Relaxed structures: Fm-3m HfO2(110) on P21/c TaON(100)

3 cells of HfO2(110) on 2 of TaON(100), with [001] along [010]; the film is strained by −0.1% and −3.2% in the plane and +2.3% along its normal. The learned potential PET-MAD placed the film on the substrate, for up to three pairs of terminations. DFT then relaxed up to 6 Å on each side of the interface, with the rest of the substrate held and the rest of the film rigid, and the same atoms of each slab alone.

The interface (33 Hf, 32 N, 98 O and 32 Ta atoms), relaxed in r2SCAN+rVV10:
195
Lattice="5.0313 0 0 0 10.3478 0 0 0 53.76" pbc="T T F"
O 1.169 0.209 7.154
O 1.349 2.797 7.153
O 1.169 5.383 7.154
O 1.349 7.971 7.153
Ta 2.158 1.402 8.295
Ta 0.357 3.987 8.299
Ta 2.158 6.575 8.295
Ta 0.357 9.161 8.299
N 3.767 0.172 8.886
N 3.779 2.757 8.889
N 3.767 5.346 8.886
N 3.779 7.931 8.889
N 1.295 0.059 9.64
N 1.22 2.645 9.641
N 1.295 5.233 9.64
N 1.22 7.819 9.641
Ta 4.754 1.399 10.255
Ta 2.793 3.986 10.253
Ta 4.754 6.573 10.255
Ta 2.793 9.16 10.253
O 3.395 2.288 11.381
O 4.152 4.875 11.38
O 3.395 7.462 11.381
O 4.152 10.049 11.38
O 0.858 1.373 12.034
O 1.659 3.96 12.033
O 0.858 6.547 12.034
O 1.659 9.134 12.033
Ta 2.291 2.242 13.138
Ta 0.225 4.829 13.138
Ta 2.291 7.416 13.138
Ta 0.225 10.003 13.138
N 3.742 0.995 13.869
N 3.805 3.582 13.869
N 3.742 6.169 13.869
N 3.805 8.756 13.869
N 1.29 0.886 14.428
N 1.226 3.473 14.428
N 1.29 6.06 14.428
N 1.226 8.647 14.428
Ta 4.807 2.226 15.159
Ta 2.74 4.813 15.159
Ta 4.807 7.4 15.159
Ta 2.74 9.987 15.159
O 4.168 0.496 16.284
O 3.379 3.083 16.284
O 4.168 5.67 16.284
O 3.379 8.257 16.284
O 0.864 2.208 16.901
O 1.652 4.795 16.901
O 0.864 7.382 16.901
O 1.652 9.969 16.901
Ta 0.225 0.478 18.026
Ta 2.291 3.065 18.026
Ta 0.225 5.652 18.026
Ta 2.291 8.239 18.026
N 3.742 1.818 18.757
N 3.805 4.405 18.757
N 3.742 6.992 18.757
N 3.805 9.579 18.757
N 1.29 1.709 19.316
N 1.226 4.296 19.316
N 1.29 6.883 19.316
N 1.226 9.47 19.316
Ta 2.74 0.463 20.047
Ta 4.807 3.049 20.047
Ta 2.74 5.636 20.047
Ta 4.807 8.223 20.047
O 3.353 3.884 21.145
O 4.18 1.309 21.164
O 4.183 6.498 21.15
O 3.391 9.091 21.178
O 1.656 0.441 21.809
O 0.851 3.027 21.805
O 1.655 5.613 21.788
O 0.897 8.199 21.805
Ta 0.234 1.274 22.928
Ta 2.252 3.87 22.896
Ta 0.255 6.505 22.892
Ta 2.298 9.079 22.959
N 3.826 5.195 23.464
N 3.817 0.077 23.648
N 3.719 2.629 23.571
N 3.764 7.809 23.571
N 1.242 5.132 24.24
N 1.254 2.537 24.289
N 1.278 7.721 24.288
N 1.243 10.316 24.261
Ta 2.84 6.491 24.748
Ta 4.706 3.906 24.825
Ta 2.792 1.29 24.909
Ta 4.867 9.069 25.159
O 3.654 5.05 25.929
O 3.326 10.096 26.042
O 3.871 2.5 26.072
O 3.877 7.378 26.099
O 0.451 9.203 26.872
O 2.511 1.228 28.009
O 0.045 4.504 28.006
Hf 3.81 6.208 28.016
O 2.547 4.636 28.058
Hf 3.81 9.953 28.114
O 5.02 1.27 28.187
Hf 3.759 2.9 28.272
O 2.89 8.08 28.301
O 0.328 6.639 29.304
Hf 1.291 1.191 29.717
Hf 1.277 4.676 29.666
O 0.161 9.603 29.741
O 2.506 2.923 29.968
O 5.014 2.967 29.971
O 2.806 6.208 30
Hf 1.653 8.102 29.985
O 2.695 9.973 29.985
O 0.382 4.847 31.612
O 0.408 1.104 31.673
O 0.338 8.011 31.733
O 2.811 8.109 31.728
Hf 4.038 9.844 31.738
Hf 3.956 2.911 31.792
Hf 3.942 6.329 31.846
O 2.917 1.206 31.892
O 2.867 4.598 31.927
Hf 1.445 1.188 33.586
O 0.167 2.913 33.586
O 2.725 2.913 33.586
Hf 1.445 4.637 33.586
O 0.167 6.362 33.586
O 2.725 6.362 33.586
Hf 1.445 8.087 33.586
O 0.167 9.812 33.586
O 2.725 9.811 33.586
O 0.209 1.188 35.407
O 2.683 1.188 35.407
Hf 3.961 2.913 35.407
O 0.209 4.637 35.407
O 2.683 4.638 35.407
Hf 3.961 6.362 35.407
O 0.209 8.086 35.407
O 2.683 8.087 35.407
Hf 3.961 9.811 35.407
Hf 1.445 1.188 37.229
O 0.167 2.913 37.229
O 2.725 2.913 37.229
Hf 1.445 4.637 37.229
O 0.167 6.362 37.229
O 2.725 6.362 37.229
Hf 1.445 8.087 37.229
O 0.167 9.812 37.229
O 2.725 9.811 37.229
O 0.209 1.188 39.051
O 2.683 1.188 39.05
Hf 3.961 2.913 39.051
O 0.209 4.637 39.051
O 2.683 4.638 39.05
Hf 3.961 6.362 39.051
O 0.209 8.086 39.051
O 2.683 8.087 39.05
Hf 3.961 9.811 39.051
Hf 1.445 1.188 40.872
O 0.167 2.913 40.872
O 2.725 2.913 40.872
Hf 1.445 4.637 40.872
O 0.167 6.362 40.872
O 2.725 6.362 40.872
Hf 1.445 8.087 40.872
O 0.167 9.812 40.872
O 2.725 9.811 40.872
O 2.895 1.188 42.631
Hf 3.978 2.914 42.565
O 2.895 4.638 42.631
Hf 3.978 6.363 42.565
O 2.895 8.087 42.631
Hf 3.978 9.812 42.565
O 0.395 1.187 42.79
O 0.395 4.636 42.79
O 0.395 8.086 42.79
O 4.546 2.912 44.593
O 4.546 6.361 44.593
O 4.546 9.81 44.593
O 2.018 2.911 44.692
O 2.018 6.361 44.692
O 2.018 9.81 44.692
Hf 0.875 1.186 44.917
Hf 0.875 4.636 44.917
Hf 0.875 8.085 44.917
Hf 3.343 2.912 46.221
Hf 3.343 6.361 46.221
Hf 3.343 9.81 46.221
O 4.62 1.187 46.501
O 4.62 4.636 46.501
O 4.62 8.086 46.501
O 2.19 1.187 46.596
O 2.19 4.636 46.596
O 2.19 8.085 46.596

The strained slab of Fm-3m HfO2(110) alone (33 Hf and 66 O atoms), relaxed in r2SCAN+rVV10:
99
Lattice="5.0313 0 0 0 10.3478 0 0 0 32" pbc="T T F"
O 0.705 1.195 6.653
O 3.3 1.195 6.736
O 0.704 4.644 6.653
O 3.3 4.644 6.737
O 0.704 8.094 6.653
O 3.3 8.094 6.737
Hf 4.577 2.92 7.015
Hf 4.577 6.369 7.015
Hf 4.577 9.819 7.015
Hf 2.007 1.195 8.319
Hf 2.007 4.644 8.319
Hf 2.007 8.094 8.319
O 0.856 2.92 8.555
O 3.361 2.92 8.634
O 0.856 6.369 8.555
O 3.361 6.369 8.634
O 0.856 9.818 8.555
O 3.361 9.818 8.634
O 2.504 1.195 10.448
O 2.504 4.645 10.448
O 2.504 8.094 10.448
O 0.008 1.196 10.592
Hf 3.958 2.92 10.648
O 0.008 4.645 10.592
Hf 3.958 6.369 10.648
O 0.008 8.094 10.592
Hf 3.958 9.819 10.648
Hf 1.462 1.196 12.354
O 0.184 2.92 12.354
O 2.742 2.92 12.354
Hf 1.462 4.645 12.354
O 0.184 6.37 12.354
O 2.742 6.369 12.354
Hf 1.462 8.094 12.354
O 0.184 9.819 12.354
O 2.742 9.819 12.354
O 0.226 1.195 14.176
O 2.7 1.196 14.175
Hf 3.978 2.92 14.176
O 0.226 4.644 14.176
O 2.7 4.645 14.175
Hf 3.978 6.37 14.176
O 0.226 8.094 14.176
O 2.7 8.094 14.175
Hf 3.978 9.819 14.176
Hf 1.462 1.196 15.997
O 0.184 2.92 15.997
O 2.742 2.92 15.997
Hf 1.462 4.645 15.997
O 0.184 6.37 15.997
O 2.742 6.369 15.997
Hf 1.462 8.094 15.997
O 0.184 9.819 15.997
O 2.742 9.819 15.997
O 0.226 1.195 17.819
O 2.7 1.196 17.819
Hf 3.978 2.92 17.819
O 0.226 4.644 17.819
O 2.7 4.645 17.819
Hf 3.978 6.37 17.819
O 0.226 8.094 17.819
O 2.7 8.094 17.819
Hf 3.978 9.819 17.819
Hf 1.462 1.196 19.641
O 0.184 2.92 19.64
O 2.742 2.92 19.641
Hf 1.462 4.645 19.641
O 0.184 6.37 19.64
O 2.742 6.369 19.641
Hf 1.462 8.094 19.641
O 0.184 9.819 19.64
O 2.742 9.819 19.641
Hf 3.995 2.921 21.334
Hf 3.995 6.371 21.334
Hf 3.995 9.82 21.334
O 2.912 1.196 21.399
O 2.912 4.645 21.399
O 2.912 8.094 21.399
O 0.412 1.195 21.558
O 0.412 4.644 21.558
O 0.412 8.093 21.558
O 4.564 2.919 23.362
O 4.564 6.368 23.362
O 4.564 9.817 23.362
O 2.035 2.919 23.461
O 2.035 6.368 23.461
O 2.035 9.817 23.461
Hf 0.892 1.194 23.686
Hf 0.892 4.643 23.686
Hf 0.892 8.092 23.686
Hf 3.36 2.919 24.989
Hf 3.36 6.369 24.989
Hf 3.36 9.818 24.989
O 4.637 1.194 25.269
O 4.637 4.644 25.269
O 4.637 8.093 25.269
O 2.207 1.194 25.364
O 2.207 4.643 25.364
O 2.207 8.093 25.364
